Relaxed structures from a DFT study of these cases:
- the sublimation Ta2Cl10(s) → Ta2Cl10(g); molecular crystal, 3 formula units per primitive cell
- the sublimation 1/2 Ta2Cl10(s) → TaCl5(g); molecular crystal, 3 formula units per primitive cell
- gaseous Ta2Cl10 in the saturated vapor over solid Ta2Cl10; molecular crystal, 3 formula units per primitive cell
- gaseous TaCl5 in the saturated vapor over solid Ta2Cl10; molecular crystal, 3 formula units per primitive cell
- gaseous TaCl5, the monomer of Ta2Cl10; 3 formula units per primitive cell

They can include metastable forms, forms that only their symmetry keeps from distorting, and reference structures, such as a clean host or a free molecule. Many lattices were held, and may come from another functional.

The crystal (Ta2Cl10), relaxed in rev-vdW-DF2 with the lattice free:
{"group": "C2/m", "cell": {"a": 18.348, "b": 17.806, "c": 5.823, "beta": 90.51}, "sites": [["Cl", "4i", 0.052, 0, 0.2281], ["Cl", "4i", 0.1145, 0.5, 0.7085], ["Cl", "4i", 0.2186, 0.5, 0.2591], ["Cl", "8j", 0.056, 0.1919, 0.2449], ["Cl", "8j", 0.0648, 0.4023, 0.2486], ["Cl", "8j", 0.102, 0.0975, 0.7706], ["Cl", "8j", 0.1108, 0.3083, 0.7273], ["Cl", "8j", 0.2227, 0.3082, 0.2416], ["Cl", "8j", 0.2312, 0.0975, 0.2808], ["Ta", "4g", 0, 0.1105, 0], ["Ta", "8j", 0.1667, 0.3894, 0.4842]]}

A free molecule (10 Cl and 2 Ta atoms), relaxed in rev-vdW-DF2:
12
pbc="F F F"
Cl 2.788 1.678 2.047
Cl -0.555 2.565 2.809
Cl 0.676 2.801 -0.293
Cl 0.472 -0.619 2.79
Cl 0.555 -2.565 -2.809
Cl -2.788 -1.678 -2.047
Cl -0.472 0.619 -2.79
Cl -0.676 -2.801 0.293
Cl -1.524 0.404 0.347
Cl 1.524 -0.404 -0.347
Ta 0.65 1.235 1.413
Ta -0.65 -1.235 -1.413
